Relaxed structures from a DFT study of HI adsorbed on Mo(110) precovered with 6.2 I per nm²

They can include metastable forms and reference structures, such as a clean host or a free molecule. Learned potentials proposed many of the starting structures, and made any amorphous part.

A slab (HI8Mo64), relaxed in rev-vdW-DF2 with the first 32 atoms held:
73
Lattice="10.9074 0 0 -3.6358 10.2836 0 0 0 25" pbc="T T F"
Mo 0 0 6
Mo 2.727 0 6
Mo 5.454 0 6
Mo 8.181 0 6
Mo -0.909 2.571 6
Mo 1.818 2.571 6
Mo 4.545 2.571 6
Mo 7.272 2.571 6
Mo -1.818 5.142 6
Mo 0.909 5.142 6
Mo 3.636 5.142 6
Mo 6.363 5.142 6
Mo -2.727 7.713 6
Mo 0 7.713 6
Mo 2.727 7.713 6
Mo 5.454 7.713 6
Mo 0.909 1.285 8.226
Mo 3.636 1.285 8.226
Mo 6.363 1.285 8.226
Mo 9.089 1.285 8.226
Mo 0 3.856 8.226
Mo 2.727 3.856 8.226
Mo 5.454 3.856 8.226
Mo 8.181 3.856 8.226
Mo -0.909 6.427 8.226
Mo 1.818 6.427 8.226
Mo 4.545 6.427 8.226
Mo 7.272 6.427 8.226
Mo -1.818 8.998 8.226
Mo 0.909 8.998 8.226
Mo 3.636 8.998 8.226
Mo 6.363 8.998 8.226
Mo 3.631 5.146 10.446
Mo 5.474 7.704 10.436
Mo 2.724 0.001 10.463
Mo 10.893 -0.001 10.47
Mo -0.909 2.573 10.472
Mo 1.833 2.557 10.455
Mo 4.547 2.57 10.465
Mo 7.256 2.582 10.455
Mo -1.81 5.141 10.478
Mo 0.906 5.145 10.472
Mo 6.371 5.131 10.45
Mo -2.724 7.707 10.476
Mo -0.013 7.725 10.453
Mo 2.716 7.719 10.455
Mo 1.827 10.275 10.456
Mo 4.541 10.282 10.471
Mo 3.693 1.252 12.543
Mo 5.422 3.892 12.548
Mo 3.713 8.937 12.541
Mo 9.032 1.331 12.551
Mo 0.067 3.816 12.56
Mo 4.507 6.398 12.626
Mo 7.269 6.419 12.586
Mo 1.749 6.466 12.566
Mo -1.852 9.034 12.558
Mo 2.728 3.863 12.745
Mo 8.183 3.869 12.746
Mo 0.927 9.001 12.717
Mo 6.362 8.987 12.747
Mo 0.91 1.277 12.754
Mo 6.37 1.292 12.755
Mo -0.894 6.441 12.767
I 10.051 0.598 15.002
I 2.652 2.004 14.981
I 6.433 3.16 15.002
I -0.95 4.574 15.002
I 2.967 5.775 14.971
I -0.822 8.366 15.044
I 2.672 9.686 14.975
I 6.507 7.093 15.183
H 8.047 7.627 15.861

A slab (HI8Mo64), relaxed in rev-vdW-DF2 with the first 32 atoms held:
73
Lattice="10.9074 0 0 -3.6358 10.2836 0 0 0 25" pbc="T T F"
Mo 0 0 6
Mo 2.727 0 6
Mo 5.454 0 6
Mo 8.181 0 6
Mo -0.909 2.571 6
Mo 1.818 2.571 6
Mo 4.545 2.571 6
Mo 7.272 2.571 6
Mo -1.818 5.142 6
Mo 0.909 5.142 6
Mo 3.636 5.142 6
Mo 6.363 5.142 6
Mo -2.727 7.713 6
Mo 0 7.713 6
Mo 2.727 7.713 6
Mo 5.454 7.713 6
Mo 0.909 1.285 8.226
Mo 3.636 1.285 8.226
Mo 6.363 1.285 8.226
Mo 9.089 1.285 8.226
Mo 0 3.856 8.226
Mo 2.727 3.856 8.226
Mo 5.454 3.856 8.226
Mo 8.181 3.856 8.226
Mo -0.909 6.427 8.226
Mo 1.818 6.427 8.226
Mo 4.545 6.427 8.226
Mo 7.272 6.427 8.226
Mo -1.818 8.998 8.226
Mo 0.909 8.998 8.226
Mo 3.636 8.998 8.226
Mo 6.363 8.998 8.226
Mo 5.446 0.001 10.448
Mo -1.821 5.149 10.448
Mo 0.019 7.699 10.426
Mo 2.714 0.008 10.461
Mo -0.904 2.569 10.47
Mo 1.802 2.581 10.458
Mo 4.541 2.575 10.47
Mo 7.29 2.558 10.454
Mo 0.924 5.141 10.47
Mo 3.637 5.141 10.487
Mo 6.358 5.144 10.47
Mo 2.733 7.699 10.47
Mo 5.439 7.724 10.459
Mo 8.169 7.722 10.462
Mo -3.623 10.275 10.451
Mo 4.548 10.279 10.469
Mo 9.146 1.246 12.544
Mo -1.732 8.938 12.528
Mo 3.584 1.334 12.565
Mo 5.519 3.81 12.56
Mo -0.043 3.896 12.555
Mo -0.931 6.397 12.647
Mo 1.785 6.451 12.64
Mo 7.209 6.46 12.565
Mo 0.93 9.03 12.647
Mo 3.584 9.025 12.555
Mo 6.353 1.275 12.743
Mo 8.187 3.869 12.744
Mo 0.923 1.287 12.755
Mo 2.727 3.853 12.755
Mo 4.548 6.428 12.755
Mo 6.367 8.984 12.755
I 4.627 0.423 14.976
I 8.073 2.004 14.969
I 0.962 3.11 14.995
I 4.508 4.524 15.012
I 8.414 5.78 14.977
I 4.66 8.339 14.994
I -2.769 9.671 14.964
I 1.208 6.858 15.412
H 2.392 6.025 16.3

A slab (HI8Mo64), relaxed in rev-vdW-DF2 with the first 32 atoms held:
73
Lattice="10.9074 0 0 -3.6358 10.2836 0 0 0 25" pbc="T T F"
Mo 0 0 6
Mo 2.727 0 6
Mo 5.454 0 6
Mo 8.181 0 6
Mo -0.909 2.571 6
Mo 1.818 2.571 6
Mo 4.545 2.571 6
Mo 7.272 2.571 6
Mo -1.818 5.142 6
Mo 0.909 5.142 6
Mo 3.636 5.142 6
Mo 6.363 5.142 6
Mo -2.727 7.713 6
Mo 0 7.713 6
Mo 2.727 7.713 6
Mo 5.454 7.713 6
Mo 0.909 1.285 8.226
Mo 3.636 1.285 8.226
Mo 6.363 1.285 8.226
Mo 9.089 1.285 8.226
Mo 0 3.856 8.226
Mo 2.727 3.856 8.226
Mo 5.454 3.856 8.226
Mo 8.181 3.856 8.226
Mo -0.909 6.427 8.226
Mo 1.818 6.427 8.226
Mo 4.545 6.427 8.226
Mo 7.272 6.427 8.226
Mo -1.818 8.998 8.226
Mo 0.909 8.998 8.226
Mo 3.636 8.998 8.226
Mo 6.363 8.998 8.226
Mo 0.002 0.015 10.433
Mo 3.635 5.13 10.44
Mo 2.744 7.711 10.427
Mo 8.161 7.714 10.424
Mo -0.899 2.559 10.457
Mo 1.819 2.572 10.47
Mo 4.534 2.582 10.459
Mo 7.271 2.571 10.458
Mo -1.815 5.147 10.482
Mo 0.91 5.147 10.455
Mo 6.372 5.147 10.488
Mo 0.001 7.713 10.478
Mo 5.453 7.712 10.454
Mo -0.91 10.277 10.454
Mo 1.815 10.276 10.484
Mo 4.536 10.279 10.486
Mo 6.429 8.975 12.542
Mo 0.932 1.263 12.56
Mo 6.309 1.344 12.571
Mo 8.233 3.796 12.571
Mo 2.707 3.88 12.565
Mo 1.838 6.411 12.649
Mo -1.011 6.477 12.572
Mo 4.477 6.459 12.555
Mo 1.006 8.948 12.582
Mo -1.838 9.015 12.639
Mo 3.627 1.284 12.744
Mo 9.075 1.288 12.722
Mo 0.01 3.855 12.741
Mo 5.468 3.852 12.723
Mo 7.262 6.404 12.758
Mo 3.646 9.02 12.758
I 0.33 5.761 14.931
I 5.516 7.713 14.867
I -0.37 9.635 14.947
I 7.165 0.553 15.044
I -0.137 1.96 14.998
I 3.778 3.173 14.999
I 7.401 4.578 15.055
H 2.365 7.907 16.194
I 2.582 7.694 17.803

A slab (HI8Mo64), relaxed in rev-vdW-DF2 with the first 32 atoms held:
73
Lattice="10.9074 0 0 -3.6358 10.2836 0 0 0 25" pbc="T T F"
Mo 0 0 6
Mo 2.727 0 6
Mo 5.454 0 6
Mo 8.181 0 6
Mo -0.909 2.571 6
Mo 1.818 2.571 6
Mo 4.545 2.571 6
Mo 7.272 2.571 6
Mo -1.818 5.142 6
Mo 0.909 5.142 6
Mo 3.636 5.142 6
Mo 6.363 5.142 6
Mo -2.727 7.713 6
Mo 0 7.713 6
Mo 2.727 7.713 6
Mo 5.454 7.713 6
Mo 0.909 1.285 8.226
Mo 3.636 1.285 8.226
Mo 6.363 1.285 8.226
Mo 9.089 1.285 8.226
Mo 0 3.856 8.226
Mo 2.727 3.856 8.226
Mo 5.454 3.856 8.226
Mo 8.181 3.856 8.226
Mo -0.909 6.427 8.226
Mo 1.818 6.427 8.226
Mo 4.545 6.427 8.226
Mo 7.272 6.427 8.226
Mo -1.818 8.998 8.226
Mo 0.909 8.998 8.226
Mo 3.636 8.998 8.226
Mo 6.363 8.998 8.226
Mo 7.264 2.57 10.446
Mo 1.838 10.271 10.426
Mo 2.717 0.009 10.46
Mo 10.893 0.012 10.457
Mo -0.904 2.564 10.467
Mo 1.83 2.562 10.454
Mo 4.529 2.583 10.457
Mo -1.801 5.127 10.454
Mo 0.914 5.142 10.471
Mo 6.357 5.146 10.47
Mo 3.622 5.15 10.46
Mo 0.002 7.722 10.456
Mo 2.742 7.711 10.471
Mo 5.452 7.713 10.492
Mo 8.177 7.713 10.469
Mo 4.554 10.271 10.466
Mo 3.722 1.224 12.524
Mo 0.055 3.815 12.548
Mo 6.382 1.319 12.62
Mo 9.035 1.308 12.555
Mo 5.411 3.897 12.569
Mo 7.343 6.374 12.561
Mo 1.782 6.459 12.56
Mo -1.883 9.029 12.56
Mo 3.59 9.031 12.639
Mo 8.177 3.844 12.737
Mo 2.738 3.853 12.745
Mo 0.895 8.971 12.656
Mo 6.37 8.992 12.749
Mo 0.91 1.273 12.751
Mo -0.904 6.435 12.75
Mo 4.546 6.425 12.756
I 10.103 0.619 14.992
I 2.688 1.95 14.961
I 6.438 2.998 15.017
I -1.011 4.571 14.976
I 2.78 5.673 15.021
I 6.336 7.091 15.002
I -0.704 8.352 14.977
I 3.075 9.198 15.509
H 6.545 0.577 15.676

A slab (I7Mo64), relaxed in rev-vdW-DF2 with the first 32 atoms held:
71
Lattice="10.9074 0 0 -3.6358 10.2836 0 0 0 25" pbc="T T F"
Mo 0 0 6
Mo 2.727 0 6
Mo 5.454 0 6
Mo 8.181 0 6
Mo -0.909 2.571 6
Mo 1.818 2.571 6
Mo 4.545 2.571 6
Mo 7.272 2.571 6
Mo -1.818 5.142 6
Mo 0.909 5.142 6
Mo 3.636 5.142 6
Mo 6.363 5.142 6
Mo -2.727 7.713 6
Mo 0 7.713 6
Mo 2.727 7.713 6
Mo 5.454 7.713 6
Mo 0.909 1.285 8.226
Mo 3.636 1.285 8.226
Mo 6.363 1.285 8.226
Mo 9.089 1.285 8.226
Mo 0 3.856 8.226
Mo 2.727 3.856 8.226
Mo 5.454 3.856 8.226
Mo 8.181 3.856 8.226
Mo -0.909 6.427 8.226
Mo 1.818 6.427 8.226
Mo 4.545 6.427 8.226
Mo 7.272 6.427 8.226
Mo -1.818 8.998 8.226
Mo 0.909 8.998 8.226
Mo 3.636 8.998 8.226
Mo 6.363 8.998 8.226
Mo 10.895 0.002 10.448
Mo 3.63 5.153 10.448
Mo 5.465 7.705 10.405
Mo 8.168 0.01 10.473
Mo 1.833 2.56 10.453
Mo 4.549 2.573 10.47
Mo 7.258 2.582 10.461
Mo 9.995 2.572 10.475
Mo -1.8 5.129 10.474
Mo 0.906 5.144 10.476
Mo 6.382 5.145 10.468
Mo -0.014 7.721 10.461
Mo 2.713 7.72 10.473
Mo 8.184 7.693 10.468
Mo -0.91 10.28 10.47
Mo 1.829 10.276 10.459
Mo 3.688 1.249 12.547
Mo 3.718 8.939 12.533
Mo 9.041 1.335 12.576
Mo 0.072 3.804 12.567
Mo 5.42 3.903 12.556
Mo 4.559 6.405 12.645
Mo 1.755 6.455 12.577
Mo 7.223 6.463 12.564
Mo -1.873 9.016 12.556
Mo 6.39 8.991 12.644
Mo 0.898 1.275 12.745
Mo 2.733 3.871 12.743
Mo 6.369 1.297 12.755
Mo 8.192 3.863 12.759
Mo -0.912 6.415 12.76
Mo 0.901 8.989 12.754
I 10.082 0.298 14.974
I 2.599 2.018 14.968
I 6.434 3.214 15.012
I -0.938 4.52 15.004
I 3.08 5.82 14.976
I -0.889 8.287 15.012
I 2.634 9.706 14.956
